Relaxed structures: Fm-3m VH2(111) on P213 PdGa(100)

10 cells of VH2(111) on 3 of PdGa(100), with [1-21] along [010]; the film is strained by −0.8% and −4.5% in the plane and +1.5% along its normal. The learned potential PET-MAD placed the film on the substrate, for up to three pairs of terminations. DFT then relaxed up to 6 Å on each side of the interface, with the rest of the substrate held and the rest of the film rigid, and the same atoms of each slab alone.

The interface (30 Ga, 80 H, 30 Pd and 40 V atoms), relaxed in r2SCAN+rVV10:
180
Lattice="4.8894 0 0 0 14.6683 0 0 0 34.56" pbc="T T F"
Ga 1.675 1.848 6.817
Ga 1.675 6.737 6.817
Ga 1.675 11.627 6.817
Pd 0.782 4.258 6.87
Pd 0.782 9.148 6.87
Pd 0.782 14.037 6.87
Ga 3.239 4.172 7.507
Ga 3.239 9.061 7.507
Ga 3.239 13.95 7.507
Pd 4.151 1.752 7.718
Pd 4.151 6.641 7.718
Pd 4.151 11.531 7.718
Pd 1.731 0.761 9.211
Ga 0.75 3.23 9.201
Pd 1.731 5.651 9.211
Ga 0.75 8.119 9.201
Pd 1.731 10.54 9.211
Ga 0.75 13.009 9.201
Ga 4.113 0.781 10.082
Ga 4.113 5.671 10.082
Ga 4.113 10.56 10.082
Pd 3.151 3.185 10.15
Pd 3.151 8.074 10.15
Pd 3.151 12.964 10.15
Ga 1.677 1.677 11.629
Pd 0.696 4.193 11.557
Ga 1.677 6.566 11.629
Pd 0.696 9.083 11.557
Ga 1.677 11.456 11.629
Pd 0.696 13.972 11.557
Ga 3.19 4.133 12.508
Ga 3.201 9.028 12.505
Ga 3.192 13.92 12.502
Pd 4.173 1.748 12.562
Pd 4.193 6.649 12.559
Pd 4.19 11.535 12.565
Pd 1.733 0.711 14.007
Ga 0.723 3.222 14.028
Pd 1.741 5.602 13.996
Pd 1.77 10.489 14.008
Ga 0.764 12.989 14.048
Ga 0.787 8.098 14.066
Ga 4.118 0.779 14.917
Ga 4.153 5.622 14.87
Ga 4.194 10.521 14.903
Pd 3.079 3.163 14.986
Pd 3.171 8.037 14.961
Pd 3.143 12.939 14.953
Pd 0.686 4.161 16.443
Pd 0.688 13.998 16.433
Ga 1.469 1.726 16.541
Pd 0.803 9.085 16.499
Ga 1.674 6.604 16.599
Ga 1.688 11.51 16.592
Pd 4.174 11.571 17.248
Pd 3.888 1.802 17.332
Ga 3.144 4.312 17.288
Pd 4.164 6.618 17.251
Ga 3.293 9.111 17.261
Ga 3.16 13.936 17.288
H 1.666 1.74 18.917
H 1.651 4.629 18.938
H 1.681 7.597 18.938
H 1.674 13.474 18.924
H 4.209 0.327 19.029
H 4.186 3.104 18.992
H 4.164 6.193 19.016
H 1.665 10.536 18.973
H 4.148 11.969 19.018
H 4.101 9.043 19.091
V 2.502 0.287 19.593
V 2.494 3.17 19.637
V 0.001 4.657 19.585
V 2.479 6.112 19.627
V 0.033 13.464 19.619
V 0.07 7.616 19.727
V 2.423 9.063 19.693
V 0.034 10.512 19.689
V 2.478 12.001 19.668
V 0.108 1.727 19.782
H 0.872 0.226 20.297
H 3.292 1.723 20.311
H 0.848 3.239 20.296
H 3.261 4.65 20.282
H 0.826 6.098 20.273
H 3.263 7.586 20.294
H 0.806 9.075 20.343
H 3.254 10.529 20.3
H 0.82 12.003 20.284
H 3.272 13.48 20.282
H 2.503 0.257 21.444
H 0.045 4.656 21.425
H 2.488 6.119 21.441
H 0.05 13.465 21.439
H 0.053 1.725 21.534
H 2.499 3.197 21.451
H 0.04 7.589 21.498
H 2.498 9.06 21.506
H 0.04 10.531 21.483
H 2.492 12.003 21.461
V 0.845 0.25 22.116
V 3.284 1.728 22.12
V 0.844 3.204 22.114
V 3.288 4.657 22.091
V 0.833 6.121 22.1
V 3.279 7.578 22.121
V 0.833 9.06 22.14
V 3.284 10.539 22.122
V 0.835 11.999 22.105
V 3.291 13.467 22.096
H 1.642 4.666 22.75
H 4.083 0.259 22.758
H 1.632 1.728 22.762
H 4.081 3.198 22.759
H 4.078 6.116 22.757
H 1.628 7.583 22.762
H 4.069 9.058 22.762
H 1.632 10.536 22.761
H 4.079 12.004 22.759
H 1.643 13.456 22.753
H 0.858 0.259 23.929
H 3.303 1.726 23.929
H 0.858 3.192 23.929
H 3.303 4.659 23.929
H 0.858 6.126 23.929
H 3.303 7.593 23.929
H 0.858 9.06 23.929
H 3.303 10.527 23.929
H 0.858 11.993 23.929
H 3.303 13.46 23.929
V 4.098 0.26 24.568
V 1.653 1.727 24.568
V 4.098 3.194 24.568
V 1.653 4.66 24.568
V 4.098 6.127 24.568
V 1.653 7.594 24.568
V 4.098 9.061 24.568
V 1.653 10.528 24.568
V 4.098 11.995 24.568
V 1.653 13.461 24.568
H 2.443 0.258 25.216
H 4.888 1.725 25.216
H 2.443 3.192 25.216
H 4.888 4.659 25.216
H 2.443 6.125 25.216
H 4.888 7.592 25.216
H 2.443 9.059 25.216
H 4.888 10.526 25.216
H 2.443 11.993 25.216
H 4.888 13.46 25.216
H 4.102 0.252 26.382
H 1.658 1.719 26.382
H 4.102 3.186 26.382
H 1.658 4.652 26.382
H 4.102 6.119 26.382
H 1.658 7.586 26.382
H 4.102 9.053 26.382
H 1.658 10.52 26.382
H 4.102 11.987 26.382
H 1.658 13.453 26.382
V 2.444 0.252 26.973
V 4.889 1.718 26.973
V 2.444 3.185 26.973
V 4.889 4.652 26.973
V 2.444 6.119 26.973
V 4.889 7.586 26.973
V 2.444 9.053 26.973
V 4.889 10.52 26.973
V 2.444 11.986 26.973
V 4.889 13.453 26.973
H 0.802 0.251 27.798
H 3.246 1.718 27.798
H 0.802 3.185 27.798
H 3.246 4.652 27.798
H 0.802 6.119 27.798
H 3.246 7.585 27.798
H 0.802 9.052 27.798
H 3.246 10.519 27.798
H 0.802 11.986 27.798
H 3.246 13.453 27.798

The strained slab of Fm-3m VH2(111) alone (80 H and 40 V atoms), relaxed in r2SCAN+rVV10:
120
Lattice="4.8894 0 0 0 14.6683 0 0 0 22.4" pbc="T T F"
H 4.125 0.263 6.665
H 1.68 1.73 6.665
H 4.125 3.197 6.665
H 1.68 4.664 6.665
H 4.125 6.131 6.665
H 1.68 7.597 6.665
H 4.125 9.064 6.665
H 1.68 10.531 6.665
H 4.125 11.998 6.665
H 1.68 13.465 6.665
V 2.479 0.263 7.536
V 0.034 1.73 7.536
V 2.479 3.197 7.536
V 0.034 4.664 7.536
V 2.479 6.131 7.536
V 0.034 7.597 7.536
V 2.479 9.064 7.536
V 0.034 10.531 7.536
V 2.479 11.998 7.536
V 0.034 13.465 7.536
H 0.821 0.263 8.135
H 3.266 1.73 8.135
H 0.821 3.197 8.135
H 3.265 4.664 8.135
H 0.821 6.13 8.135
H 3.265 7.597 8.135
H 0.821 9.064 8.135
H 3.265 10.531 8.135
H 0.821 11.998 8.135
H 3.265 13.465 8.135
H 2.493 0.263 9.302
H 0.048 1.73 9.302
H 2.493 3.197 9.302
H 0.048 4.664 9.302
H 2.493 6.13 9.302
H 0.048 7.597 9.302
H 2.493 9.064 9.302
H 0.048 10.531 9.302
H 2.493 11.998 9.302
H 0.048 13.465 9.302
V 0.839 0.263 9.963
V 3.284 1.73 9.963
V 0.839 3.197 9.963
V 3.284 4.664 9.963
V 0.839 6.13 9.963
V 3.283 7.597 9.963
V 0.839 9.064 9.963
V 3.283 10.531 9.963
V 0.839 11.998 9.963
V 3.284 13.465 9.963
H 4.077 0.264 10.608
H 1.633 1.73 10.608
H 4.077 3.197 10.608
H 1.633 4.664 10.608
H 4.077 6.131 10.608
H 1.633 7.598 10.608
H 4.077 9.065 10.608
H 1.633 10.531 10.608
H 4.077 11.998 10.608
H 1.633 13.465 10.608
H 0.857 0.263 11.78
H 3.302 1.73 11.78
H 0.857 3.197 11.78
H 3.302 4.664 11.78
H 0.857 6.131 11.78
H 3.302 7.598 11.78
H 0.857 9.064 11.78
H 3.302 10.531 11.78
H 0.857 11.998 11.78
H 3.302 13.465 11.78
V 4.097 0.265 12.419
V 1.652 1.732 12.419
V 4.097 3.198 12.419
V 1.652 4.665 12.419
V 4.097 6.132 12.419
V 1.652 7.599 12.419
V 4.097 9.066 12.419
V 1.652 10.533 12.419
V 4.097 11.999 12.419
V 1.652 13.466 12.419
H 2.442 0.263 13.067
H 4.886 1.73 13.067
H 2.442 3.196 13.067
H 4.886 4.663 13.067
H 2.442 6.13 13.067
H 4.886 7.597 13.067
H 2.442 9.064 13.067
H 4.886 10.531 13.067
H 2.442 11.997 13.067
H 4.886 13.464 13.067
H 4.101 0.257 14.233
H 1.657 1.724 14.233
H 4.101 3.19 14.233
H 1.657 4.657 14.233
H 4.101 6.124 14.233
H 1.657 7.591 14.233
H 4.101 9.058 14.233
H 1.657 10.524 14.233
H 4.101 11.991 14.233
H 1.657 13.458 14.233
V 2.443 0.256 14.824
V 4.888 1.723 14.824
V 2.443 3.19 14.824
V 4.888 4.657 14.824
V 2.443 6.124 14.824
V 4.888 7.59 14.824
V 2.443 9.057 14.824
V 4.888 10.524 14.824
V 2.443 11.991 14.824
V 4.888 13.458 14.824
H 0.801 0.256 15.649
H 3.245 1.723 15.649
H 0.801 3.19 15.649
H 3.245 4.657 15.649
H 0.801 6.123 15.649
H 3.245 7.59 15.649
H 0.801 9.057 15.649
H 3.245 10.524 15.649
H 0.801 11.991 15.649
H 3.245 13.457 15.649
